Relaxed structures from a DFT study of Al(CH3)3Cl adsorbed on Co(0001)

They can include metastable forms and reference structures, such as a clean host or a free molecule. Learned potentials proposed many of the starting structures, and made any amorphous part.

A slab (AlC3ClCo64H9, net moment 103 μB), relaxed in rev-vdW-DF2 with the first 32 atoms held:
78
Lattice="9.913 0 0 -4.9565 8.5849 0 0 0 25" pbc="T T F"
Co 0 1.431 6
Co 2.478 1.431 6
Co 4.957 1.431 6
Co 7.435 1.431 6
Co -1.239 3.577 6
Co 1.239 3.577 6
Co 3.717 3.577 6
Co 6.196 3.577 6
Co -2.478 5.723 6
Co 0 5.723 6
Co 2.478 5.723 6
Co 4.957 5.723 6
Co -3.717 7.87 6
Co -1.239 7.87 6
Co 1.239 7.87 6
Co 3.717 7.87 6
Co 1.239 0.715 8.001
Co 3.717 0.715 8.001
Co 6.196 0.715 8.001
Co 8.674 0.715 8.001
Co 0 2.862 8.001
Co 2.478 2.862 8.001
Co 4.957 2.862 8.001
Co 7.435 2.862 8.001
Co -1.239 5.008 8.001
Co 1.239 5.008 8.001
Co 3.717 5.008 8.001
Co 6.196 5.008 8.001
Co -2.478 7.154 8.001
Co 0 7.154 8.001
Co 2.478 7.154 8.001
Co 4.957 7.154 8.001
Co 0.02 1.414 10.045
Co 2.464 1.414 10.044
Co 4.961 1.432 10.025
Co 7.437 1.433 10.025
Co -1.234 3.571 10.03
Co 1.244 3.573 10.025
Co 3.72 3.57 10.029
Co 6.2 3.581 10.034
Co -2.478 5.73 10.034
Co 0.003 5.726 10.028
Co 2.485 5.727 10.027
Co 4.965 5.73 10.034
Co -1.239 7.861 10.04
Co 1.242 7.856 10.038
Co 3.726 7.861 10.039
Co -3.714 7.856 10.113
Co 3.729 0.75 11.942
Co 8.664 0.751 11.941
Co 1.243 4.993 11.94
Co 6.197 0.743 11.955
Co -0.002 2.871 11.962
Co 2.484 2.871 11.961
Co 4.968 2.87 11.972
Co 7.428 2.871 11.974
Co -1.235 4.973 11.951
Co 3.72 4.972 11.95
Co 6.198 5.017 11.967
Co 0.001 7.165 11.991
Co 2.482 7.164 11.99
Co 1.241 0.731 12.079
Co -2.4 7.12 12.073
Co 4.883 7.12 12.073
C -1.194 7.061 13.794
C 3.683 7.063 13.795
H -0.039 7.157 13.756
H 2.528 7.159 13.755
Al -3.717 7.317 14.067
H -1.308 6.12 14.36
H 3.794 6.123 14.362
Cl 1.241 0.968 14.508
H -1.393 7.901 14.491
H 3.883 7.903 14.491
H 6.188 5.237 15.57
C 6.197 6.323 15.758
H -2.824 6.555 16.359
H 5.314 6.569 16.367

A slab (AlC3ClCo64H9, net moment 102.9 μB), relaxed in rev-vdW-DF2 with the first 32 atoms held:
78
Lattice="9.913 0 0 -4.9565 8.5849 0 0 0 25" pbc="T T F"
Co 0 1.431 6
Co 2.478 1.431 6
Co 4.957 1.431 6
Co 7.435 1.431 6
Co -1.239 3.577 6
Co 1.239 3.577 6
Co 3.717 3.577 6
Co 6.196 3.577 6
Co -2.478 5.723 6
Co 0 5.723 6
Co 2.478 5.723 6
Co 4.957 5.723 6
Co -3.717 7.87 6
Co -1.239 7.87 6
Co 1.239 7.87 6
Co 3.717 7.87 6
Co 1.239 0.715 8.001
Co 3.717 0.715 8.001
Co 6.196 0.715 8.001
Co 8.674 0.715 8.001
Co 0 2.862 8.001
Co 2.478 2.862 8.001
Co 4.957 2.862 8.001
Co 7.435 2.862 8.001
Co -1.239 5.008 8.001
Co 1.239 5.008 8.001
Co 3.717 5.008 8.001
Co 6.196 5.008 8.001
Co -2.478 7.154 8.001
Co 0 7.154 8.001
Co 2.478 7.154 8.001
Co 4.957 7.154 8.001
Co 0.02 1.414 10.044
Co 2.465 1.415 10.043
Co 4.961 1.432 10.025
Co 7.437 1.433 10.025
Co -1.234 3.571 10.031
Co 1.244 3.573 10.025
Co 3.72 3.57 10.03
Co 6.2 3.581 10.034
Co -2.478 5.73 10.034
Co 0.003 5.726 10.028
Co 2.485 5.727 10.027
Co 4.965 5.73 10.034
Co -1.239 7.861 10.04
Co 1.242 7.857 10.038
Co 3.726 7.861 10.039
Co -3.714 7.856 10.112
Co 3.729 0.751 11.942
Co 8.664 0.751 11.941
Co 1.243 4.992 11.939
Co 6.197 0.742 11.956
Co -0.002 2.871 11.962
Co 2.484 2.871 11.961
Co 4.968 2.87 11.972
Co 7.428 2.871 11.974
Co -1.235 4.974 11.951
Co 3.72 4.973 11.951
Co 6.198 5.017 11.967
Co 0.001 7.165 11.991
Co 2.482 7.164 11.99
Co 1.24 0.732 12.075
Co -2.4 7.12 12.073
Co 4.883 7.12 12.073
C -1.195 7.05 13.794
C 3.681 7.045 13.793
H -0.04 7.148 13.756
H 2.526 7.147 13.753
Al -3.716 7.32 14.066
H -1.309 6.105 14.354
H 3.79 6.1 14.352
Cl 1.239 0.975 14.504
H -1.393 7.885 14.496
H 3.881 7.878 14.498
H 6.198 5.248 15.585
C 6.199 6.336 15.764
H -2.826 6.58 16.366
H 5.312 6.58 16.368

A slab (AlC3ClCo64H9, net moment 103.5 μB), relaxed in rev-vdW-DF2 with the first 32 atoms held:
78
Lattice="9.913 0 0 -4.9565 8.5849 0 0 0 25" pbc="T T F"
Co 0 1.431 6
Co 2.478 1.431 6
Co 4.957 1.431 6
Co 7.435 1.431 6
Co -1.239 3.577 6
Co 1.239 3.577 6
Co 3.717 3.577 6
Co 6.196 3.577 6
Co -2.478 5.723 6
Co 0 5.723 6
Co 2.478 5.723 6
Co 4.957 5.723 6
Co -3.717 7.87 6
Co -1.239 7.87 6
Co 1.239 7.87 6
Co 3.717 7.87 6
Co 1.239 0.715 8.001
Co 3.717 0.715 8.001
Co 6.196 0.715 8.001
Co 8.674 0.715 8.001
Co 0 2.862 8.001
Co 2.478 2.862 8.001
Co 4.957 2.862 8.001
Co 7.435 2.862 8.001
Co -1.239 5.008 8.001
Co 1.239 5.008 8.001
Co 3.717 5.008 8.001
Co 6.196 5.008 8.001
Co -2.478 7.154 8.001
Co 0 7.154 8.001
Co 2.478 7.154 8.001
Co 4.957 7.154 8.001
Co 0.014 1.425 10.047
Co 4.959 1.42 10.04
Co 7.44 1.434 10.035
Co -1.231 3.572 10.047
Co 1.251 3.568 10.047
Co 3.717 3.57 10.039
Co 6.206 3.571 10.034
Co -2.467 5.718 10.034
Co 0 5.715 10.032
Co 2.486 5.723 10.033
Co 4.963 5.719 10.026
Co -3.711 7.873 10.04
Co -1.229 7.874 10.038
Co 1.247 7.865 10.042
Co 3.722 7.863 10.033
Co 2.48 1.43 10.051
Co 1.221 0.695 12.021
Co 3.742 0.702 12.016
Co 6.207 0.706 11.983
Co 8.669 0.685 11.954
Co -0.014 2.87 12.001
Co 2.487 2.888 12.02
Co 4.987 2.869 11.953
Co 7.435 2.857 12.015
Co -1.233 5.01 12.015
Co 1.262 5.028 11.955
Co 3.722 5.011 11.969
Co 6.175 5.021 11.953
Co -2.468 7.125 11.954
Co 0.013 7.146 11.978
Co 4.956 7.148 11.969
Co 2.474 7.156 11.994
C -1.227 3.57 13.61
Cl 2.491 1.428 13.901
H -0.333 3.052 14.039
H 7.799 3.055 14.05
H -1.224 4.595 14.05
Al 0.019 8.535 14.184
H 5.746 2.352 14.912
H -1.76 6.72 14.857
H 7.02 1.153 15.254
C 5.932 1.323 15.257
C -0.812 7.095 15.271
H -0.127 6.24 15.388
H 5.579 1.241 16.299
H -1.014 7.505 16.275

A slab (AlC3ClCo64H9, net moment 104 μB), relaxed in rev-vdW-DF2 with the first 32 atoms held:
78
Lattice="9.913 0 0 -4.9565 8.5849 0 0 0 25" pbc="T T F"
Co 0 1.431 6
Co 2.478 1.431 6
Co 4.957 1.431 6
Co 7.435 1.431 6
Co -1.239 3.577 6
Co 1.239 3.577 6
Co 3.717 3.577 6
Co 6.196 3.577 6
Co -2.478 5.723 6
Co 0 5.723 6
Co 2.478 5.723 6
Co 4.957 5.723 6
Co -3.717 7.87 6
Co -1.239 7.87 6
Co 1.239 7.87 6
Co 3.717 7.87 6
Co 1.239 0.715 8.001
Co 3.717 0.715 8.001
Co 6.196 0.715 8.001
Co 8.674 0.715 8.001
Co 0 2.862 8.001
Co 2.478 2.862 8.001
Co 4.957 2.862 8.001
Co 7.435 2.862 8.001
Co -1.239 5.008 8.001
Co 1.239 5.008 8.001
Co 3.717 5.008 8.001
Co 6.196 5.008 8.001
Co -2.478 7.154 8.001
Co 0 7.154 8.001
Co 2.478 7.154 8.001
Co 4.957 7.154 8.001
Co 2.476 1.42 10.047
Co 4.965 1.427 10.032
Co 7.449 1.429 10.037
Co -1.23 3.571 10.039
Co 1.247 3.573 10.034
Co 3.726 3.572 10.031
Co 6.205 3.572 10.038
Co -2.47 5.718 10.038
Co 0.007 5.717 10.037
Co 2.485 5.726 10.045
Co 4.97 5.722 10.036
Co -1.229 7.864 10.034
Co 1.252 7.86 10.045
Co 3.722 7.862 10.039
Co 0.015 1.416 10.061
Co -3.712 7.875 10.059
Co 3.746 0.709 11.966
Co 6.182 0.726 11.965
Co 8.658 0.71 11.992
Co -0.005 2.872 11.971
Co 2.492 2.879 11.965
Co 4.969 2.863 11.978
Co 7.441 2.861 11.978
Co -1.232 5.004 11.981
Co 1.244 5.011 11.975
Co 3.726 4.983 11.965
Co 6.205 5.003 11.977
Co -2.465 7.133 11.969
Co 0.01 7.146 11.976
Co 4.951 7.134 11.993
Co 2.481 7.151 12.036
Co 1.277 0.731 12.053
C 3.759 7.888 13.671
H 8.721 0.405 13.913
H 4.716 7.342 13.914
H 2.911 7.397 14.191
Cl 1.624 0.928 14.519
Al 9.899 0.004 15.739
H 8.476 2.149 15.733
H 6.079 6.28 15.79
C 8.694 1.357 16.466
C 5.488 6.877 16.503
H 7.735 0.92 16.786
H 4.621 6.273 16.811
H -0.771 1.844 17.348
H -3.798 7.032 17.396

A slab (AlC3ClCo64H9, net moment 103.3 μB), relaxed in rev-vdW-DF2 with the first 32 atoms held:
78
Lattice="9.913 0 0 -4.9565 8.5849 0 0 0 25" pbc="T T F"
Co 0 1.431 6
Co 2.478 1.431 6
Co 4.957 1.431 6
Co 7.435 1.431 6
Co -1.239 3.577 6
Co 1.239 3.577 6
Co 3.717 3.577 6
Co 6.196 3.577 6
Co -2.478 5.723 6
Co 0 5.723 6
Co 2.478 5.723 6
Co 4.957 5.723 6
Co -3.717 7.87 6
Co -1.239 7.87 6
Co 1.239 7.87 6
Co 3.717 7.87 6
Co 1.239 0.715 8.001
Co 3.717 0.715 8.001
Co 6.196 0.715 8.001
Co 8.674 0.715 8.001
Co 0 2.862 8.001
Co 2.478 2.862 8.001
Co 4.957 2.862 8.001
Co 7.435 2.862 8.001
Co -1.239 5.008 8.001
Co 1.239 5.008 8.001
Co 3.717 5.008 8.001
Co 6.196 5.008 8.001
Co -2.478 7.154 8.001
Co 0 7.154 8.001
Co 2.478 7.154 8.001
Co 4.957 7.154 8.001
Co -0.001 1.422 10.033
Co 2.491 1.43 10.028
Co 4.975 1.422 10.037
Co -1.236 3.566 10.034
Co 1.244 3.571 10.032
Co 3.718 3.574 10.012
Co 6.203 3.581 10.041
Co 0.01 5.72 10.024
Co 2.486 5.729 10.032
Co 4.967 5.719 10.046
Co -3.708 7.864 10.046
Co -1.24 7.868 10.039
Co 1.253 7.864 10.043
Co 7.445 1.428 10.064
Co -2.476 5.725 10.051
Co 3.725 7.866 10.056
Co 1.257 0.744 11.951
Co 3.728 0.727 11.981
Co 6.182 0.717 12.012
Co 8.704 0.722 12.014
Co 0.007 2.863 11.967
Co 2.487 2.861 11.972
Co 4.943 2.87 11.952
Co 7.424 2.897 12.001
Co -1.208 4.996 11.952
Co 1.237 4.997 11.967
Co 3.706 4.973 11.953
Co 6.191 5.014 12.027
Co -0.02 7.136 11.954
Co 2.475 7.12 12.005
Co 4.989 7.138 11.994
Co -2.472 7.153 12.022
C -3.712 6.475 13.618
Cl 2.493 8.513 13.9
H -2.814 6.996 14.038
H 5.316 7.004 14.049
H 6.202 5.459 14.073
Al 5.778 2.152 14.185
H -1.786 3.441 14.482
H 3.851 0.562 14.928
C 7.28 3.092 15.097
C 4.39 1.409 15.381
H 3.64 2.184 15.615
H 6.877 3.971 15.63
H 7.687 2.399 15.854
H 4.838 1.069 16.329

A slab (AlC3ClCo64H9, net moment 102.7 μB), relaxed in rev-vdW-DF2 with the first 32 atoms held:
78
Lattice="9.913 0 0 -4.9565 8.5849 0 0 0 25" pbc="T T F"
Co 0 1.431 6
Co 2.478 1.431 6
Co 4.957 1.431 6
Co 7.435 1.431 6
Co -1.239 3.577 6
Co 1.239 3.577 6
Co 3.717 3.577 6
Co 6.196 3.577 6
Co -2.478 5.723 6
Co 0 5.723 6
Co 2.478 5.723 6
Co 4.957 5.723 6
Co -3.717 7.87 6
Co -1.239 7.87 6
Co 1.239 7.87 6
Co 3.717 7.87 6
Co 1.239 0.715 8.001
Co 3.717 0.715 8.001
Co 6.196 0.715 8.001
Co 8.674 0.715 8.001
Co 0 2.862 8.001
Co 2.478 2.862 8.001
Co 4.957 2.862 8.001
Co 7.435 2.862 8.001
Co -1.239 5.008 8.001
Co 1.239 5.008 8.001
Co 3.717 5.008 8.001
Co 6.196 5.008 8.001
Co -2.478 7.154 8.001
Co 0 7.154 8.001
Co 2.478 7.154 8.001
Co 4.957 7.154 8.001
Co 4.957 1.432 10.042
Co 7.442 1.423 10.037
Co 3.726 3.576 10.024
Co 6.202 3.566 10.037
Co -2.47 5.717 10.025
Co 0.005 5.722 10.029
Co 2.486 5.716 10.02
Co 4.956 5.724 10.029
Co -3.714 7.867 10.03
Co -1.234 7.871 10.029
Co 1.24 7.87 10.024
Co 3.728 7.874 10.034
Co 0.005 1.443 10.067
Co 2.463 1.432 10.059
Co -1.219 3.565 10.053
Co 1.243 3.559 10.053
Co 1.229 5.03 11.945
Co 6.232 5.009 11.944
Co 2.45 7.149 11.931
Co 1.203 0.649 12.039
Co 3.697 0.692 11.983
Co 6.184 0.707 11.967
Co 8.654 0.713 11.995
Co 4.979 2.84 12.013
Co 2.562 2.889 12.023
Co 7.437 2.857 11.964
Co -1.239 5.019 11.966
Co 3.711 5.016 11.972
Co -2.446 7.142 11.965
Co 4.977 7.131 11.974
Co -0.001 7.164 11.969
Co 0.022 2.898 12.071
C 4.959 8.504 13.615
C 3.613 3.706 13.667
H 3.84 4.835 13.75
H 8.898 0.387 13.836
H 4.794 7.376 13.769
Al 1.877 1.789 14.023
H 4.578 3.217 13.981
Cl 0.118 3.135 14.547
H 0.519 0.113 14.578
H 2.995 3.642 14.588
H 3.85 1.145 15.525
C 2.755 1.101 15.642
H 2.499 0.045 15.825
H 2.481 1.677 16.539
